Relaxed structures from a DFT study of the coincidence interface of NiAl(110) with Al-terminated α-Al2O3(0001)

They can include metastable forms and reference structures, such as a clean host or a free molecule. Learned potentials proposed many of the starting structures, and made any amorphous part.

A slab (Al72Ni32O60), relaxed in r2SCAN with the first 164 atoms held:
164
Lattice="0 8.0993 0 -11.4542 -4.0497 0 0 0 28.9597" pbc="T T F"
Al -7.963 0.487 6.305
Ni -9.376 -1.532 6.481
Al -10.831 -3.557 6.271
Al -10.827 0.484 6.289
Al -5.155 0.489 6.285
Al -2.263 0.482 6.26
Al -7.98 4.543 6.291
Al -5.126 4.541 6.277
Al -2.276 4.544 6.257
Ni -6.562 2.526 6.447
Ni -3.71 2.506 6.426
Ni -0.82 2.514 6.422
Ni -0.806 6.562 6.422
Ni -6.564 -1.538 6.482
Ni -9.388 2.514 6.452
Ni -3.737 6.57 6.454
Al -10.821 -1.546 8.344
Al -10.852 2.505 8.338
Al -5.133 2.513 8.341
Al -2.269 2.512 8.303
Al -2.239 6.559 8.297
Al -7.979 -1.54 8.422
Al -5.159 -1.531 8.389
Ni -9.376 0.485 8.429
Ni -3.716 0.486 8.39
Ni -0.826 0.482 8.375
Al -7.963 2.508 8.378
Ni -9.393 4.527 8.419
Ni -6.543 4.535 8.431
Ni -3.721 4.544 8.428
Ni -0.846 4.531 8.372
Ni -6.545 0.501 8.508
Ni -3.604 6.612 10.205
Al -10.895 0.474 10.332
Ni -9.434 2.455 10.335
Ni -3.73 2.468 10.265
Ni -0.802 2.499 10.253
Al -10.851 -3.589 10.363
Al -2.231 0.544 10.403
Ni -6.487 2.536 10.389
Al -8.007 4.497 10.441
Al -2.316 4.471 10.433
Ni -0.868 6.551 10.371
Ni -9.41 -1.55 10.469
Ni -6.632 -1.608 10.465
Al -7.908 0.456 10.523
Al -5.064 4.634 10.525
Al -5.156 0.407 10.563
Ni -9.497 0.425 12.231
Ni -4.987 -1.509 12.266
Ni -2.247 2.636 12.265
Ni -9.521 4.513 12.322
Ni -0.877 4.611 12.274
Al -11.035 -1.514 12.442
Ni -0.749 0.399 12.384
Ni -3.59 0.55 12.367
Al -8.043 2.445 12.405
Al -4.891 2.601 12.399
Ni -6.579 4.404 12.403
Al -2.449 6.499 12.365
Al -10.848 2.423 12.455
Al -7.942 -1.628 12.903
Al -4.643 5.356 14.144
Al -2.207 1.324 14.193
Al -4.59 0.007 14.548
Al -2.022 4.087 14.512
Al -9.192 0.209 14.579
O -8.17 -1.292 14.733
Al -6.944 3.963 14.718
Al -11.262 4.084 14.711
O -3.772 4.091 15.13
O -10.684 0.036 15.446
O -6.071 0.06 15.397
O -1.516 0.093 15.393
O -3.636 1.334 15.383
O -8.272 1.447 15.37
O -10.655 2.628 15.4
O -6.027 2.638 15.37
O -1.509 2.583 15.375
O -5.965 5.369 15.412
O -1.436 5.432 15.428
O -3.845 6.622 15.359
O -10.55 -2.628 15.468
O -8.455 4.135 15.498
Al -6.896 -1.304 16.151
Al -4.502 2.735 16.231
Al -11.383 -1.323 16.32
Al -9.122 2.682 16.316
Al -2.248 6.739 16.283
Al -11.414 1.348 16.543
Al -6.809 1.36 16.499
Al -9.208 -2.81 16.694
Al -2.247 1.337 16.786
Al -4.585 5.459 16.788
O -7.573 -2.571 17.486
O -7.59 -0.105 17.458
O -5.24 1.476 17.543
O -3.117 2.734 17.54
O -5.237 3.97 17.547
O -9.973 -1.382 17.596
O -5.446 -1.319 17.584
O -2.983 -0.113 17.566
O -0.677 1.442 17.63
O -9.866 1.451 17.589
O -7.694 2.679 17.58
O -9.861 3.919 17.641
O -0.668 3.943 17.573
O -2.986 5.498 17.586
O -0.851 6.748 17.579
Al -9.138 0.016 18.417
Al -4.583 0.037 18.441
Al -6.865 4.057 18.411
Al -11.439 4.026 18.496
Al -2.238 4.067 18.458
Al -6.861 -1.344 18.833
Al -11.412 -1.362 18.91
Al -9.136 2.672 18.893
Al -4.559 2.696 18.867
Al -2.261 6.737 18.897
O -6.001 0.012 19.747
O -6.137 5.311 19.727
O -10.716 -2.797 19.811
O -8.417 -1.266 19.768
O -3.847 -1.262 19.776
O -10.572 -0.003 19.789
O -1.415 -0.01 19.8
O -8.415 1.246 19.767
O -3.83 1.265 19.758
O -10.712 2.776 19.825
O -6.128 2.79 19.768
O -1.551 2.782 19.795
O -3.697 4.049 19.763
O -8.283 4.055 19.76
O -1.546 5.307 19.786
Al -9.139 -2.701 20.792
Al -11.431 1.347 20.813
Al -6.851 1.354 20.774
Al -2.27 1.352 20.807
Al -4.566 5.404 20.769
Al -9.14 -0.009 21.028
Al -4.565 -0.007 21.023
Al -6.855 4.044 21.007
Al -2.275 4.041 21.047
Al -11.432 4.038 21.078
O -5.22 -1.389 21.938
O -5.406 1.268 21.941
O -7.5 2.663 21.941
O -5.347 4.172 21.941
O -7.69 5.314 21.943
O -9.783 -1.391 21.965
O -7.629 0.119 21.959
O -3.06 0.114 21.966
O -9.98 1.26 21.972
O -0.828 1.269 21.986
O -2.932 2.66 21.966
O -9.914 4.163 21.994
O -0.763 4.159 21.98
O -3.124 5.319 21.954
O -0.636 6.704 21.994
Al -11.437 -1.354 22.193
Al -6.87 -1.351 22.171
Al -9.149 2.691 22.196
Al -4.587 2.703 22.172
Al -2.293 6.746 22.195

A slab (Al74Ni34O60), relaxed in r2SCAN with the first 168 atoms held:
168
Lattice="0 8.0993 0 -11.4542 -4.0497 0 0 0 28.9597" pbc="T T F"
Al -7.252 0.857 6.001
Ni -8.687 -1.173 6.189
Al -10.112 -3.198 6.023
Al -4.365 0.847 6.027
Al -10.097 0.857 6.023
Al -1.499 0.852 6.01
Al -7.249 4.901 6.002
Al -4.369 4.909 5.997
Al -1.498 4.907 6.007
Ni -5.826 -1.168 6.189
Ni -8.687 2.884 6.203
Ni -5.804 2.878 6.182
Ni -2.934 2.879 6.178
Ni -0.073 2.883 6.188
Ni -2.911 6.932 6.201
Ni -0.065 6.928 6.219
Al -10.106 -1.175 8.11
Al -7.263 -1.176 8.097
Al -4.368 -1.175 8.078
Ni -5.844 0.846 8.125
Al -10.099 2.872 8.14
Al -7.241 2.873 8.09
Al -4.372 2.864 8.084
Al -1.512 2.874 8.086
Ni -8.687 4.907 8.139
Ni -5.807 4.909 8.102
Ni -2.926 4.911 8.119
Al -1.482 6.922 8.127
Ni -2.896 0.843 8.154
Ni -8.672 0.852 8.168
Ni -0.087 0.851 8.18
Ni -0.071 4.907 8.152
Ni -8.682 -1.222 10.139
Ni -5.841 -1.209 10.06
Al -4.393 0.802 10.072
Ni -5.798 2.834 10.078
Ni -2.964 2.822 10.08
Ni -8.652 2.858 10.117
Ni -0.098 2.858 10.064
Al -7.204 4.827 10.12
Al -4.367 4.843 10.101
Ni -2.898 6.9 10.084
Al -10.121 -3.248 10.187
Al -10.092 0.808 10.186
Al -7.25 0.854 10.238
Al -1.532 4.822 10.17
Ni -0.067 6.881 10.184
Al -1.469 0.866 10.307
Al -4.383 -1.31 11.966
Al -10.271 -1.265 12.113
Al -7.227 -1.308 12.142
Ni -3.091 0.669 12.115
Al -4.384 2.746 12.13
Ni -8.574 4.787 12.077
Ni -0.154 4.825 12.085
Ni -5.719 0.652 12.177
Al -9.94 2.709 12.223
Ni -7.199 2.759 12.193
Ni -1.571 2.768 12.188
Ni -5.772 4.753 12.186
Ni -2.968 4.791 12.22
Al -1.531 6.834 12.19
Ni -8.675 0.609 12.29
Ni -11.413 -3.469 12.443
Al -6.967 1.326 14.035
Al -2.062 1.374 14.041
Al -4.47 5.272 14.102
Al -9.261 -2.738 14.157
Al -4.546 0.061 14.405
Al -6.874 4.004 14.35
Al -1.974 4.119 14.39
Al -9.306 0.089 14.526
Al -11.43 3.846 14.636
O -8.472 -1.456 15.288
O -6.158 0.077 15.307
O -3.669 1.364 15.303
O -6.145 2.574 15.299
O -8.429 4.133 15.341
O -3.802 4.121 15.337
O -5.988 5.357 15.311
O -3.877 6.655 15.259
O -10.581 -2.78 15.448
O -10.76 -0.013 15.439
O -1.582 0.081 15.376
O -8.277 1.331 15.393
O -10.638 2.557 15.435
O -1.531 2.582 15.352
O -1.445 5.437 15.409
Al -6.868 -1.373 16.178
Al -4.55 2.696 16.189
Al -2.301 6.722 16.241
Al -11.435 -1.38 16.299
Al -9.123 2.687 16.286
Al -11.442 1.31 16.543
Al -9.159 -2.74 16.748
Al -6.852 1.31 16.685
Al -2.288 1.322 16.695
Al -4.586 5.355 16.69
O -7.549 -2.629 17.532
O -5.447 -1.37 17.512
O -7.575 -0.145 17.527
O -3.004 -0.131 17.528
O -5.26 1.42 17.523
O -3.151 2.682 17.54
O -5.283 3.906 17.523
O -10.014 -1.399 17.606
O -9.855 1.423 17.579
O -0.701 1.415 17.578
O -7.713 2.672 17.554
O -9.836 3.919 17.604
O -0.692 3.914 17.572
O -3.014 5.486 17.566
O -0.864 6.727 17.56
Al -9.164 -0.013 18.434
Al -4.577 -0.027 18.419
Al -11.45 4.01 18.446
Al -6.858 4.024 18.431
Al -2.273 4.04 18.42
Al -6.863 -1.388 18.844
Al -4.558 2.657 18.848
Al -11.444 -1.384 18.892
Al -9.158 2.647 18.883
Al -2.266 6.707 18.861
O -6.005 -0.029 19.732
O -3.848 1.225 19.743
O -3.715 4.017 19.745
O -6.138 5.276 19.733
O -10.729 -2.824 19.781
O -8.429 -1.3 19.771
O -3.858 -1.296 19.75
O -10.585 -0.033 19.783
O -1.427 -0.035 19.769
O -8.426 1.222 19.763
O -6.14 2.75 19.752
O -1.57 2.749 19.779
O -10.728 2.75 19.793
O -8.29 4.016 19.759
O -1.562 5.277 19.766
Al -9.155 -2.732 20.783
Al -11.447 1.318 20.791
Al -6.861 1.317 20.769
Al -2.282 1.318 20.781
Al -4.571 5.368 20.759
Al -9.156 -0.042 21.031
Al -4.573 -0.041 21.004
Al -11.448 4.01 21.041
Al -6.866 4.009 21.013
Al -2.286 4.008 21.02
O -5.228 -1.423 21.924
O -3.069 0.08 21.945
O -5.416 1.232 21.927
O -7.511 2.626 21.94
O -2.94 2.627 21.947
O -5.354 4.133 21.936
O -7.703 5.281 21.941
O -3.133 5.285 21.936
O -9.802 -1.424 21.959
O -7.639 0.083 21.952
O -9.996 1.233 21.959
O -0.84 1.235 21.96
O -9.931 4.131 21.967
O -0.777 4.13 21.96
O -0.645 6.676 21.965
Al -6.877 -1.387 22.166
Al -9.163 2.663 22.182
Al -4.592 2.665 22.163
Al -0.003 2.664 22.177
Al -2.301 6.713 22.17

A slab (Al75Ni35O60), relaxed in r2SCAN with the first 170 atoms held:
170
Lattice="0 8.0993 0 -11.4542 -4.0497 0 0 0 28.9597" pbc="T T F"
Al -7.078 -0.913 5.885
Ni -8.53 -2.937 6.111
Al -9.921 -0.911 5.92
Al -4.197 -0.906 5.908
Al -9.937 3.14 5.918
Al -7.088 3.144 5.902
Al -4.184 3.142 5.891
Al -1.321 3.137 5.92
Al -1.303 7.197 5.938
Ni -11.326 -2.93 6.132
Ni -11.354 1.111 6.102
Ni -8.512 1.112 6.075
Ni -5.648 1.119 6.067
Ni -2.736 1.113 6.109
Ni -5.643 5.162 6.061
Ni -2.738 5.175 6.099
Ni -11.337 -0.9 8.036
Ni -5.672 -0.911 8.015
Ni -2.754 -0.9 8.017
Al -9.923 1.117 8.009
Al -7.067 1.118 7.97
Al -4.211 1.121 7.971
Al -1.303 1.121 8.033
Ni -5.638 3.132 7.984
Ni -2.758 3.146 8.027
Al -7.078 5.159 7.98
Al -4.214 5.173 7.96
Al -1.316 5.182 8.032
Al -9.914 -2.93 8.075
Ni -8.479 -0.919 8.055
Ni -11.308 3.146 8.12
Ni -8.527 3.135 8.055
Ni -8.435 1.107 9.941
Ni -5.646 5.157 9.943
Al -4.258 -0.87 9.982
Ni -11.325 1.125 10.049
Ni -2.787 1.124 9.966
Ni -5.668 1.15 9.997
Al -7.052 3.182 9.991
Al -4.201 3.182 10.014
Al -1.376 3.171 10.03
Ni -2.847 5.219 9.975
Ni -11.308 -2.895 10.12
Ni -8.464 -2.916 10.057
Al -9.871 -0.851 10.077
Al -7.027 -0.931 10.149
Al -1.31 7.239 10.068
Al -9.903 3.115 10.255
Ni -11.353 -0.799 11.927
Ni -2.885 -0.791 11.947
Al -4.195 1.252 11.924
Al -1.506 5.224 11.898
Al -1.388 1.238 12.042
Ni -5.664 3.237 12.034
Al -9.851 -2.859 12.134
Al -7.143 1.246 12.053
Ni -9.666 1.277 12.084
Ni -8.225 3.434 12.105
Ni -6.917 5.345 12.124
Al -4.361 5.309 12.051
Ni -8.463 -0.813 12.17
Ni -5.541 -0.619 12.206
Ni -2.913 3.272 12.291
Ni -0.091 7.325 12.399
Ni -0.004 5.128 13.513
Al -9.371 2.704 13.938
Al -6.945 -1.342 13.971
Al -4.561 2.79 14.038
Al -2.14 6.721 14.026
Al -0.007 2.709 14.104
Al -9.216 0.047 14.348
Al -6.963 4.05 14.257
Al -4.612 -0.03 14.384
Al -2.303 4.089 14.465
Al -0.033 0.022 14.573
O -7.606 -2.586 15.3
O -10.06 -1.329 15.349
O -5.475 -1.333 15.342
O -7.614 -0.073 15.3
O -3.006 -0.069 15.293
O -5.29 1.472 15.27
O -7.78 2.71 15.283
O -5.328 3.981 15.287
O -3.018 5.541 15.319
O -9.907 1.462 15.403
O -0.745 1.493 15.359
O -3.181 2.745 15.403
O -9.894 3.972 15.374
O -0.759 3.967 15.458
O -0.897 6.808 15.502
Al -6.896 1.374 16.149
Al -9.163 -2.678 16.209
Al -2.344 1.362 16.231
Al -4.625 5.409 16.186
Al -0.02 5.419 16.318
Al -6.89 -1.312 16.636
Al -9.162 2.731 16.657
Al -4.606 2.738 16.666
Al -0.017 2.734 16.737
Al -2.326 6.785 16.705
O -8.481 -1.422 17.53
O -6.186 0.142 17.505
O -8.307 1.373 17.53
O -3.744 1.373 17.538
O -6.196 2.63 17.511
O -8.474 4.187 17.53
O -3.9 4.192 17.529
O -6.027 5.426 17.523
O -3.911 6.679 17.54
O -10.604 -2.683 17.552
O -10.769 0.129 17.588
O -1.616 0.143 17.561
O -10.755 2.623 17.588
O -1.615 2.62 17.58
O -1.45 5.43 17.593
Al -9.165 0.024 18.424
Al -4.615 0.024 18.41
Al -0.02 0.017 18.442
Al -6.89 4.074 18.399
Al -2.322 4.069 18.44
Al -6.9 1.395 18.822
Al -4.613 5.444 18.839
Al -9.188 -2.662 18.851
Al -2.32 1.388 18.867
Al -0.025 5.438 18.9
O -5.33 -1.224 19.733
O -7.749 0.034 19.736
O -3.174 0.028 19.75
O -5.324 1.3 19.74
O -7.616 2.824 19.731
O -5.461 4.08 19.73
O -7.608 5.35 19.745
O -9.903 -1.23 19.755
O -9.896 1.298 19.776
O -0.74 1.296 19.776
O -3.039 2.823 19.754
O -10.042 4.085 19.761
O -0.882 4.078 19.776
O -3.039 5.346 19.768
O -0.745 6.875 19.772
Al -6.894 -1.318 20.754
Al -9.18 2.731 20.77
Al -4.607 2.731 20.758
Al -0.019 2.728 20.785
Al -2.316 6.78 20.779
Al -9.181 0.041 21.016
Al -4.603 0.039 21
Al -0.018 0.04 21.033
Al -6.891 4.09 20.992
Al -2.311 4.088 21.029
O -8.334 -1.234 21.93
O -3.765 -1.233 21.934
O -6.113 -0.083 21.929
O -8.527 1.422 21.94
O -3.957 1.421 21.928
O -10.627 2.813 21.948
O -6.05 2.818 21.919
O -8.397 3.968 21.933
O -3.827 3.964 21.947
O -6.242 5.471 21.919
O -10.82 -2.628 21.955
O -10.691 -0.082 21.954
O -1.535 -0.082 21.958
O -1.47 2.812 21.952
O -1.662 5.472 21.953
Al -9.163 -2.665 22.158
Al -6.874 1.386 22.151
Al -2.306 1.384 22.171
Al -4.592 5.434 22.156
Al -0.007 5.434 22.177

A slab (Al73Ni33O60), relaxed in r2SCAN with the first 166 atoms held:
166
Lattice="0 8.0993 0 -11.4542 -4.0497 0 0 0 28.9597" pbc="T T F"
Al -8.161 0.748 6.397
Ni -9.589 -1.27 6.555
Al -11.027 -3.298 6.363
Al -11.02 0.748 6.36
Al -5.332 0.748 6.399
Al -2.46 0.75 6.362
Al -8.174 4.802 6.366
Al -5.323 4.802 6.366
Al -2.449 4.798 6.363
Ni -3.898 -1.274 6.55
Ni -9.583 2.78 6.539
Ni -3.907 2.777 6.542
Ni -0.999 2.777 6.532
Ni -1.009 6.826 6.528
Ni -6.753 -1.276 6.577
Ni -6.75 2.78 6.576
Al -11.023 2.765 8.423
Al -2.448 2.767 8.416
Al -2.447 6.812 8.433
Ni -9.587 -3.302 8.499
Al -11.027 -1.289 8.451
Al -8.185 -1.282 8.488
Al -5.318 -1.278 8.476
Ni -9.596 0.737 8.531
Ni -3.881 0.74 8.516
Ni -1.024 0.745 8.476
Al -8.172 2.758 8.485
Al -5.323 2.757 8.477
Ni -6.759 4.79 8.505
Ni -3.9 4.799 8.473
Ni -0.984 4.793 8.477
Ni -6.761 0.75 8.579
Ni -9.601 2.696 10.435
Ni -3.873 2.735 10.419
Ni -1.002 2.74 10.401
Al -2.433 4.726 10.435
Ni -1.025 6.785 10.389
Al -11.052 -3.386 10.46
Ni -6.772 -1.367 10.476
Ni -9.64 -1.327 10.503
Ni -3.839 -1.304 10.459
Al -2.438 0.76 10.548
Ni -6.742 2.724 10.535
Al -5.303 4.747 10.502
Al -11.041 0.747 10.563
Al -8.154 0.673 10.642
Al -5.323 0.7 10.566
Al -8.185 4.732 10.562
Ni -9.786 -3.365 12.413
Al -5.325 -1.312 12.39
Ni -3.757 4.75 12.43
Al -11.205 -1.374 12.545
Ni -0.96 0.625 12.498
Ni -11.076 2.688 12.486
Al -5.096 2.68 12.542
Ni -2.447 2.685 12.484
Ni -1.09 4.656 12.472
Al -2.307 6.732 12.492
Al -8.232 -1.441 12.553
Ni -9.677 0.547 12.594
Ni -3.836 0.574 12.563
Al -8.383 2.72 12.556
Ni -6.65 4.563 12.605
Al -11.337 1.336 14.385
Al -2.297 1.305 14.381
Al -4.673 5.329 14.468
Al -2.282 4.024 14.681
Al -11.278 4.104 14.749
Al -4.69 0.073 14.832
Al -9.021 -0.017 14.92
Al -6.987 3.957 14.936
O -10.739 0.092 15.626
O -1.562 0.073 15.565
O -10.757 2.589 15.626
O -6.096 2.618 15.644
O -1.591 2.595 15.587
O -3.854 4.134 15.617
O -1.424 5.392 15.555
O -3.885 6.644 15.551
O -10.656 -2.66 15.663
O -8.395 -1.451 15.658
O -6.173 0.014 15.686
O -3.696 1.347 15.651
O -8.352 1.377 15.705
O -8.518 4.059 15.689
O -6.014 5.349 15.691
Al -11.452 -1.354 16.524
Al -4.591 2.7 16.547
Al -2.289 6.746 16.471
Al -6.888 -1.351 16.567
Al -9.165 2.684 16.579
Al -9.176 -2.718 16.782
Al -6.878 1.333 16.8
Al -2.301 1.332 17.003
Al -4.605 5.377 17.05
Al -0.009 5.381 17
O -7.594 -2.616 17.835
O -10.045 -1.356 17.821
O -3.019 -0.132 17.793
O -5.288 1.443 17.823
O -0.73 1.443 17.849
O -3.166 2.7 17.824
O -9.884 3.935 17.831
O -0.733 3.932 17.803
O -2.984 5.486 17.802
O -0.89 6.75 17.801
O -5.447 -1.374 17.866
O -7.566 -0.105 17.858
O -9.901 1.436 17.873
O -7.74 2.664 17.865
O -5.288 3.934 17.865
Al -9.157 -0.016 18.704
Al -4.612 0.007 18.71
Al -11.446 4.048 18.705
Al -6.913 4.04 18.711
Al -2.299 4.04 18.721
Al -11.438 -1.378 19.145
Al -2.295 6.731 19.135
Al -6.892 -1.376 19.154
Al -9.16 2.674 19.157
Al -4.605 2.671 19.156
O -10.742 -2.808 20.043
O -3.87 -1.283 20.038
O -10.61 -0.018 20.042
O -6.022 -0.017 20.05
O -1.444 -0.013 20.02
O -3.865 1.24 20.024
O -10.753 2.768 20.047
O -1.581 2.772 20.036
O -3.731 4.037 20.029
O -6.166 5.292 20.048
O -1.577 5.294 20.018
O -8.461 -1.285 20.063
O -8.458 1.241 20.062
O -6.164 2.766 20.07
O -8.318 4.031 20.058
Al -2.3 1.336 21.047
Al -9.174 -2.716 21.067
Al -6.887 1.334 21.067
Al -4.597 5.386 21.055
Al -0.009 5.384 21.054
Al -9.177 -0.023 21.309
Al -4.597 -0.025 21.3
Al -6.886 4.025 21.314
Al -2.306 4.026 21.298
Al -0.013 8.074 21.298
O -9.829 -1.407 22.237
O -5.24 -1.407 22.229
O -7.665 0.096 22.245
O -3.081 0.1 22.222
O -5.433 1.247 22.23
O -10.025 1.251 22.233
O -0.859 1.252 22.215
O -7.532 2.643 22.247
O -2.958 2.643 22.214
O -9.96 4.145 22.237
O -0.797 4.148 22.226
O -5.369 4.151 22.24
O -7.729 5.299 22.24
O -3.146 5.301 22.215
O -0.67 6.693 22.218
Al -0.028 2.681 22.448
Al -6.895 -1.37 22.456
Al -9.188 2.679 22.456
Al -4.61 2.68 22.457
Al -2.32 6.732 22.451

A slab (Al73Ni33O60), relaxed in r2SCAN with the first 166 atoms held:
166
Lattice="0 8.0993 0 -11.4542 -4.0497 0 0 0 28.9597" pbc="T T F"
Al -7.9 4.778 6.175
Ni -9.308 2.752 6.35
Al -10.74 0.73 6.144
Al -7.885 0.729 6.143
Al -5.033 0.729 6.141
Al -2.153 0.729 6.139
Al -5.043 4.778 6.139
Al -2.158 4.777 6.14
Al -10.729 -3.323 6.178
Ni -6.477 -1.291 6.321
Ni -6.469 2.758 6.33
Ni -3.608 2.756 6.31
Ni -0.704 2.756 6.319
Ni -3.602 6.803 6.307
Ni -0.711 6.806 6.326
Ni -9.307 -1.291 6.355
Al -5.04 -1.303 8.206
Al -5.032 2.742 8.228
Al -2.162 2.749 8.194
Al -10.745 2.753 8.25
Ni -0.71 4.78 8.249
Al -2.161 6.794 8.208
Al -10.737 -1.311 8.252
Al -7.89 -1.31 8.269
Ni -9.301 0.722 8.278
Ni -6.472 0.729 8.278
Ni -3.584 0.726 8.262
Ni -0.731 0.722 8.289
Al -7.874 2.749 8.259
Ni -6.465 4.769 8.311
Ni -3.623 4.774 8.253
Ni -9.299 4.779 8.359
Ni -6.465 -1.369 10.222
Ni -9.287 2.666 10.242
Ni -3.612 2.722 10.188
Ni -0.734 2.717 10.184
Al -2.172 4.707 10.214
Ni -3.583 6.771 10.161
Ni -0.777 6.775 10.237
Al -10.741 -3.369 10.337
Ni -9.323 -1.342 10.325
Al -5.011 0.644 10.25
Al -10.758 0.681 10.271
Al -7.876 0.661 10.338
Al -2.165 0.744 10.335
Ni -6.419 2.704 10.269
Al -5.017 4.781 10.34
Al -7.901 4.709 10.42
Al -10.737 2.712 12.15
Ni -6.283 0.652 12.201
Ni -3.5 4.642 12.248
Ni -0.833 4.724 12.216
Al -10.976 -1.393 12.306
Ni -4.999 -1.387 12.264
Ni -0.748 0.539 12.345
Ni -3.634 0.603 12.293
Al -7.831 2.601 12.298
Al -4.874 2.654 12.333
Ni -2.17 2.664 12.255
Al -2.315 6.712 12.268
Al -7.702 -1.36 12.351
Ni -9.416 0.516 12.387
Ni -6.365 4.574 12.377
Al -11.319 1.249 14.233
Al -2.248 1.29 14.158
Al -4.672 5.382 14.174
Al -4.712 0.041 14.516
Al -2.274 4.014 14.46
Al -11.312 -3.985 14.624
Al -8.965 -0.037 14.713
Al -6.95 3.964 14.7
O -1.398 5.37 15.35
O -3.861 6.643 15.321
O -8.354 -1.476 15.434
O -10.695 0.065 15.44
O -1.551 0.067 15.393
O -3.69 1.33 15.371
O -10.736 2.572 15.384
O -6.091 2.618 15.434
O -1.57 2.586 15.373
O -8.498 4.048 15.443
O -3.848 4.135 15.367
O -10.621 -2.652 15.452
O -6.142 0.011 15.476
O -8.334 1.356 15.512
O -5.99 5.353 15.459
Al -11.435 -1.367 16.327
Al -6.85 -1.358 16.349
Al -4.569 2.687 16.297
Al -2.29 6.726 16.261
Al -9.133 2.678 16.354
Al -9.14 -2.729 16.564
Al -6.849 1.326 16.58
Al -11.443 1.319 16.818
Al -2.289 1.314 16.779
Al -4.585 5.361 16.791
O -7.57 -2.631 17.614
O -10.021 -1.369 17.612
O -5.422 -1.394 17.644
O -7.541 -0.119 17.643
O -3.003 -0.144 17.577
O -5.262 1.432 17.597
O -0.713 1.432 17.631
O -7.72 2.658 17.648
O -3.146 2.688 17.586
O -9.866 3.924 17.599
O -5.262 3.924 17.635
O -0.712 3.918 17.596
O -2.967 5.473 17.575
O -0.87 6.741 17.586
O -9.879 1.429 17.662
Al -9.13 -0.028 18.49
Al -4.595 -0.007 18.484
Al -11.424 4.04 18.491
Al -6.883 4.029 18.486
Al -2.287 4.026 18.499
Al -11.416 -1.389 18.935
Al -6.869 -1.39 18.933
Al -9.134 2.664 18.939
Al -4.586 2.657 18.921
Al -2.277 6.721 18.918
O -10.72 -2.821 19.826
O -8.437 -1.296 19.847
O -3.849 -1.296 19.818
O -10.588 -0.029 19.827
O -6 -0.029 19.827
O -1.422 -0.025 19.802
O -8.435 1.23 19.844
O -3.844 1.229 19.8
O -10.73 2.758 19.828
O -6.142 2.754 19.845
O -1.562 2.759 19.816
O -8.297 4.022 19.838
O -3.71 4.022 19.803
O -6.144 5.279 19.827
O -1.556 5.282 19.796
Al -11.442 1.324 20.836
Al -6.864 1.322 20.845
Al -2.281 1.324 20.827
Al -4.575 5.373 20.832
Al -9.151 -2.727 20.85
Al -9.155 -0.034 21.094
Al -4.575 -0.037 21.076
Al -11.446 4.013 21.082
Al -6.864 4.013 21.09
Al -2.284 4.014 21.076
O -9.807 -1.418 22.021
O -5.218 -1.419 22.007
O -7.642 0.086 22.028
O -3.061 0.089 22.001
O -10.004 1.24 22.016
O -5.411 1.234 22.007
O -0.838 1.241 21.997
O -7.509 2.632 22.025
O -2.937 2.631 21.994
O -9.939 4.133 22.021
O -5.348 4.139 22.016
O -0.776 4.137 22.006
O -7.706 5.286 22.021
O -3.125 5.288 21.993
O -0.65 6.681 22
Al -6.872 -1.382 22.236
Al -9.164 2.668 22.238
Al -4.589 2.668 22.233
Al -0.007 2.67 22.234
Al -2.301 6.72 22.23
